Relaxed surfaces of HgBe2Te3 (Pmn21)

Miller indices refer to the conventional cell with roughly a = 4.1 Å, b = 12.6 Å, c = 6.0 Å. A slab's termination, or an adsorbate's site, needn't be the most stable one. Unless it was free, the lattice is the bulk crystal's, which may come from another functional.

A (100) slab (12 Be, 6 Hg and 18 Te atoms), relaxed in r2SCAN+rVV10:
36
Lattice="5.8922 0 0 0 12.739 0 0 0 24.6358" pbc="T T F"
Te 3.992 11.282 6.543
Te 4.419 3.563 7.027
Te 4.38 7.41 7.225
Hg 3.2 1.088 7.334
Be 3.116 9.381 7.694
Be 3.168 5.432 7.781
Hg 5.534 11.496 8.883
Te 0.945 1.265 9.002
Be 5.67 3.408 9.125
Te 1.329 5.349 9.304
Be 5.746 7.352 9.266
Te 1.367 9.293 9.313
Hg 2.675 1.206 11.211
Te 4.338 3.47 11.225
Te 3.947 11.438 11.21
Be 2.807 5.399 11.319
Te 4.304 7.402 11.314
Be 2.742 9.349 11.363
Be 5.688 3.39 13.273
Te 1.358 5.337 13.322
Be 5.754 7.34 13.317
Te 1.001 1.301 13.426
Te 1.392 9.269 13.411
Hg 5.621 11.533 13.425
Te 4.313 3.446 15.323
Te 4.276 7.389 15.332
Be 2.8 5.387 15.37
Be 2.724 9.331 15.511
Te 3.891 11.474 15.634
Hg 2.588 1.243 15.753
Be 0.17 3.358 16.942
Be 0.222 7.307 16.854
Hg 0.254 11.651 17.302
Te 1.433 5.329 17.411
Te 1.473 9.176 17.608
Te 1.046 1.456 18.093

A (110) slab (12 Be, 6 Hg and 18 Te atoms), relaxed in r2SCAN+rVV10 with the first 14 atoms held:
36
Lattice="5.8922 0 0 0 13.398 0 0 0 27.2906" pbc="T T F"
Te 1.461 10.021 11.559
Te 4.407 4.02 11.786
Hg 5.8 12.2 12.268
Be 2.845 5.806 12.368
Te 4.374 7.664 12.973
Te 1 1.252 13.067
Be 2.809 9.478 13.564
Be 5.755 3.277 13.727
Te 3.946 11.503 14.224
Te 1.428 5.092 14.318
Be 5.791 6.949 14.923
Hg 2.854 0.556 15.022
Te 1.461 8.735 15.505
Te 4.407 2.734 15.732
Te 4.643 5.493 7.812
Hg 2.753 3.677 8.045
Te 0.749 2.293 8.969
Be 3.326 7.014 9.082
Te 4.494 9.047 9.09
Be 5.806 4.451 9.788
Te 4.234 12.863 9.896
Be 3.258 10.758 10.183
Te 1.437 6.351 10.432
Hg 2.853 1.627 10.98
Be 5.799 8.23 10.998
Be 2.853 4.525 16.293
Hg 5.799 11.128 16.31
Te 4.383 6.405 16.859
Be 0.312 1.997 17.107
Te 1.288 13.291 17.395
Be 2.86 8.304 17.503
Te 1.548 3.708 18.2
Be 0.38 5.742 18.209
Te 3.695 10.462 18.321
Hg 5.699 9.078 19.245
Te 1.697 7.262 19.479

A (132) slab (20 Be, 10 Hg and 30 Te atoms), relaxed in r2SCAN+rVV10 with the first 14 atoms held:
60
Lattice="10.1793 0 0 -0.0264 14.6364 0 0 0 23.2573" pbc="T T F"
Te 0.832 4.279 9.854
Te 3.95 12.497 11.312
Be 10.087 9.917 11.547
Te 0.579 0.745 11.563
Be 3.326 7.585 11.641
Te 7.614 9.776 11.584
Hg 6.716 12.393 11.61
Te 0.813 7.628 11.718
Hg 3.344 0.542 11.806
Be 10.1 3.055 11.805
Te 4.211 5.27 11.765
Be 6.723 5.358 11.762
Te 7.627 3.096 11.945
Te 0.566 11.314 13.403
Te 0.745 0.394 6.704
Te 7.406 3.287 6.947
Te 4.178 12.016 7.353
Te 4.064 5.331 7.595
Te 0.69 7.527 7.598
Te 7.51 9.865 7.574
Hg 10.014 2.747 7.779
Hg 3.219 14.556 7.793
Be 6.467 11.978 8.026
Be 6.417 5.119 8.056
Be 9.827 9.603 8.113
Be 3.009 7.361 8.197
Hg 0.006 13.837 9.151
Te 7.397 13.802 9.201
Hg 6.888 2.042 9.42
Be 3.262 11.094 9.429
Te 4.081 1.948 9.502
Te 0.807 11.097 9.523
Be 6.671 8.732 9.575
Be 3.303 4.246 9.661
Te 7.555 6.432 9.71
Be 10.081 6.515 9.684
Te 4.176 8.813 9.68
Te 4.257 8.702 13.629
Te 7.699 6.501 13.743
Be 6.728 8.77 13.727
Te 0.903 4.131 13.768
Be 0.053 6.448 13.789
Hg 3.348 11.402 13.828
Te 7.306 14.109 13.781
Be 6.729 1.836 13.918
Be 3.4 4.16 13.853
Hg 10.091 14.027 13.954
Te 4.268 1.866 14.056
Be 6.615 4.991 15.236
Be 3.258 7.241 15.204
Be 9.965 2.731 15.336
Hg 9.831 9.61 15.332
Be 3.034 0.358 15.449
Hg 6.208 12.225 15.484
Te 7.653 2.944 15.909
Te 4.32 5.232 15.875
Te 0.978 7.28 15.906
Te 7.151 9.71 15.947
Te 0.831 0.785 16.214
Te 3.616 12.834 16.223
